Relaxed structures: Fm-3m NaCl(110) on Pnma LaRhO3(100)

2 cells of NaCl(110) on 1 of LaRhO3(100), with [001] along [001]; the film is strained by +0.4% and −0.7% in the plane and +0.1% along its normal. The learned potential PET-MAD placed the film on the substrate, for up to three pairs of terminations. DFT then relaxed up to 6 Å on each side of the interface, with the rest of the substrate held and the rest of the film rigid, and the same atoms of each slab alone.

The interface (20 Cl, 16 La, 20 Na, 48 O and 16 Rh atoms), relaxed in r2SCAN+rVV10:
120
Lattice="5.5137 0 0 0 7.8813 0 0 0 56" pbc="T T F"
O 4.577 0.152 7.327
O 4.574 3.784 7.329
La 5.465 5.908 7.969
O 2.372 1.965 8.14
Rh 2.915 0.082 8.377
Rh 2.913 3.846 8.378
O 3.226 5.907 8.42
La 5.485 1.969 8.481
O 1.098 4.309 9.413
O 1.102 7.502 9.416
O 3.773 0.321 10.147
O 3.771 3.627 10.15
La 2.617 5.912 10.805
O 0.523 1.97 10.896
Rh 0.001 0.001 11.122
Rh 0.002 3.937 11.122
O 4.974 5.91 11.277
La 2.795 1.972 11.54
O 1.662 4.318 12.313
O 1.657 7.504 12.318
O 4.436 0.39 12.876
O 4.436 3.55 12.876
La 0.083 5.911 13.674
O 2.22 1.97 13.891
Rh 2.757 0 14.022
Rh 2.757 3.941 14.022
O 3.294 5.911 14.152
La 5.431 1.97 14.369
O 1.078 4.331 15.167
O 1.078 7.491 15.167
O 3.834 0.39 15.736
O 3.834 3.55 15.736
La 2.674 5.911 16.535
O 0.537 1.97 16.751
Rh 0 0 16.882
Rh 0 3.941 16.882
O 4.977 5.911 17.013
La 2.84 1.97 17.229
O 1.679 4.331 18.028
O 1.679 7.491 18.028
O 4.436 0.39 18.597
O 4.436 3.55 18.597
La 0.083 5.911 19.395
O 2.22 1.97 19.612
Rh 2.757 0 19.742
Rh 2.757 3.941 19.742
O 3.294 5.911 19.873
La 5.431 1.97 20.09
O 1.078 4.331 20.888
O 1.078 7.491 20.888
O 3.834 0.39 21.457
O 3.834 3.55 21.457
La 2.674 5.911 22.256
O 0.537 1.97 22.472
Rh 0 0 22.603
Rh 0 3.941 22.603
O 4.977 5.911 22.734
La 2.84 1.97 22.95
O 1.679 4.331 23.749
O 1.679 7.491 23.749
O 4.427 0.379 24.302
O 4.427 3.562 24.302
La 0.057 5.911 25.119
O 2.257 1.97 25.343
Rh 2.771 0.006 25.467
Rh 2.771 3.934 25.467
O 3.271 5.911 25.602
La 5.443 1.97 25.785
O 1.063 4.286 26.543
O 1.063 7.535 26.543
O 3.916 0.396 27.139
O 3.916 3.544 27.139
La 2.783 5.91 28.004
O 0.62 1.97 28.13
Rh 0.169 3.992 28.279
O 5.115 5.91 28.285
Rh 0.169 7.828 28.279
La 2.893 1.97 28.578
O 1.905 4.117 29.246
O 1.905 7.705 29.246
Cl 4.572 0.106 30.8
Cl 4.572 3.827 30.799
Na 1.715 4.015 31.341
Na 1.715 7.797 31.341
Na 4.556 5.906 32.767
Na 4.593 1.965 32.86
Cl 1.842 1.965 33.066
Cl 1.813 5.906 33.153
Cl 4.591 3.937 34.906
Cl 4.591 7.874 34.906
Na 1.836 0.01 35.021
Na 1.837 3.92 35.021
Cl 1.838 1.965 36.934
Na 4.594 1.965 36.934
Cl 1.838 5.905 36.934
Na 4.594 5.905 36.934
Na 1.838 3.935 38.898
Cl 4.594 3.935 38.898
Na 1.838 7.876 38.898
Cl 4.594 7.876 38.898
Cl 1.838 1.965 40.863
Na 4.594 1.965 40.863
Cl 1.838 5.905 40.863
Na 4.594 5.905 40.863
Na 1.838 3.935 42.828
Cl 4.594 3.935 42.828
Na 1.838 7.876 42.828
Cl 4.594 7.876 42.828
Cl 1.838 1.964 44.809
Na 4.592 1.965 44.761
Cl 1.838 5.905 44.809
Na 4.592 5.906 44.761
Cl 4.596 3.935 46.732
Cl 4.596 7.876 46.732
Na 1.842 3.938 46.828
Na 1.842 7.879 46.828
Na 4.595 1.963 48.543
Na 4.595 5.903 48.543
Cl 1.84 1.965 48.748
Cl 1.84 5.905 48.748

The strained slab of Fm-3m NaCl(110) alone (20 Cl and 20 Na atoms), relaxed in r2SCAN+rVV10:
40
Lattice="5.5137 0 0 0 7.8813 0 0 0 32" pbc="T T F"
Cl 4.621 3.93 7.132
Cl 4.606 7.87 7.134
Na 1.862 3.934 7.335
Na 1.843 7.874 7.335
Na 4.615 1.962 9.042
Na 4.614 5.902 9.047
Cl 1.857 5.906 9.149
Cl 1.857 1.966 9.15
Na 1.859 3.937 11.123
Cl 4.616 3.933 11.076
Na 1.86 7.878 11.121
Cl 4.616 7.873 11.076
Cl 1.86 1.965 13.054
Na 4.617 1.965 13.054
Cl 1.86 5.905 13.054
Na 4.617 5.905 13.054
Na 1.86 3.935 15.018
Cl 4.617 3.935 15.018
Na 1.86 7.876 15.018
Cl 4.617 7.876 15.018
Cl 1.86 1.965 16.983
Na 4.617 1.965 16.983
Cl 1.86 5.905 16.983
Na 4.617 5.905 16.983
Na 1.86 3.935 18.948
Cl 4.617 3.935 18.948
Na 1.86 7.876 18.948
Cl 4.617 7.876 18.948
Cl 1.861 1.964 20.929
Na 4.615 1.965 20.881
Cl 1.861 5.905 20.929
Na 4.615 5.906 20.881
Na 1.865 3.938 22.948
Cl 4.619 3.935 22.852
Na 1.865 7.879 22.948
Cl 4.619 7.876 22.852
Na 4.617 1.963 24.663
Na 4.617 5.903 24.663
Cl 1.863 1.965 24.868
Cl 1.863 5.905 24.868

The interface (20 Cl, 16 La, 20 Na, 48 O and 16 Rh atoms), relaxed in r2SCAN+rVV10:
120
Lattice="5.5137 0 0 0 7.8813 0 0 0 56" pbc="T T F"
O 0.769 3.782 7.35
O 4.546 7.867 7.362
O 2.494 1.834 8.045
La 5.409 5.768 8.172
La 5.453 1.83 8.441
Rh 2.888 7.808 8.433
Rh 2.443 3.696 8.496
O 3.092 5.752 8.474
O 1.068 7.503 9.441
O 1.229 4.506 9.79
O 4.052 3.386 9.85
O 3.78 0.299 10.174
O 0.588 1.946 10.917
La 2.694 5.976 10.949
Rh 0.016 0.002 11.173
Rh 0.024 3.881 11.216
O 5.002 5.882 11.326
La 2.872 2.018 11.533
O 1.665 4.33 12.396
O 1.663 7.54 12.365
O 4.436 0.39 12.926
O 4.436 3.55 12.926
La 0.083 5.911 13.725
O 2.22 1.97 13.941
Rh 2.757 0 14.072
Rh 2.757 3.941 14.072
O 3.294 5.911 14.203
La 5.431 1.97 14.419
O 1.078 4.331 15.218
O 1.078 7.491 15.218
O 3.834 0.39 15.787
O 3.834 3.55 15.787
La 2.674 5.911 16.585
O 0.537 1.97 16.802
Rh 0 0 16.932
Rh 0 3.941 16.932
O 4.977 5.911 17.063
La 2.84 1.97 17.279
O 1.679 4.331 18.078
O 1.679 7.491 18.078
O 4.436 0.39 18.647
O 4.436 3.55 18.647
La 0.083 5.911 19.445
O 2.22 1.97 19.662
Rh 2.757 0 19.793
Rh 2.757 3.941 19.793
O 3.294 5.911 19.924
La 5.431 1.97 20.14
O 1.078 4.331 20.939
O 1.078 7.491 20.939
O 3.834 0.39 21.507
O 3.834 3.55 21.507
La 2.674 5.911 22.306
O 0.537 1.97 22.522
Rh 0 0 22.653
Rh 0 3.941 22.653
O 4.977 5.911 22.784
La 2.84 1.97 23
O 1.679 4.331 23.799
O 1.679 7.491 23.799
O 4.426 0.37 24.334
O 4.409 3.538 24.268
La 0.11 5.828 25.315
Rh 2.783 0.035 25.482
O 2.346 2.04 25.521
Rh 2.837 4.034 25.464
O 3.301 5.981 25.623
La 5.51 1.923 25.712
O 1.072 7.622 26.586
O 4.277 3.63 26.814
O 1.417 4.38 26.928
O 3.936 0.444 27.153
O 5.101 6.036 28.038
La 2.763 6.073 28.075
O 0.402 2.093 28.191
La 2.728 2.158 28.207
Rh 0.157 0.09 28.354
Rh 5.338 4.105 28.405
O 1.948 0.022 29.264
O 3.552 4.052 29.323
Cl 4.901 0.411 30.74
Cl 0.607 4.45 30.785
Na 2.279 0.351 31.327
Na 3.217 4.406 31.371
Na 5.505 2.415 32.719
Na 5.506 6.363 32.795
Cl 2.742 2.377 33.056
Cl 2.755 6.341 33.133
Cl 5.466 4.364 34.846
Cl 0.024 0.445 34.85
Na 2.787 0.443 34.983
Na 2.702 4.351 34.976
Cl 2.744 2.401 36.89
Na 5.501 2.401 36.89
Cl 2.744 6.342 36.89
Na 5.501 6.342 36.89
Na 2.744 0.431 38.855
Cl 5.501 0.431 38.855
Na 2.744 4.371 38.855
Cl 5.501 4.371 38.855
Cl 2.744 2.401 40.819
Na 5.501 2.401 40.819
Cl 2.744 6.342 40.819
Na 5.501 6.342 40.819
Na 2.744 0.431 42.784
Cl 5.501 0.431 42.784
Na 2.744 4.371 42.784
Cl 5.501 4.371 42.784
Na 5.499 2.402 44.717
Na 5.499 6.342 44.717
Cl 2.744 2.4 44.765
Cl 2.744 6.341 44.765
Cl 5.503 0.431 46.688
Cl 5.503 4.372 46.688
Na 2.748 0.434 46.785
Na 2.748 4.374 46.785
Na 5.502 2.399 48.499
Na 5.502 6.34 48.499
Cl 2.747 2.401 48.704
Cl 2.747 6.342 48.704
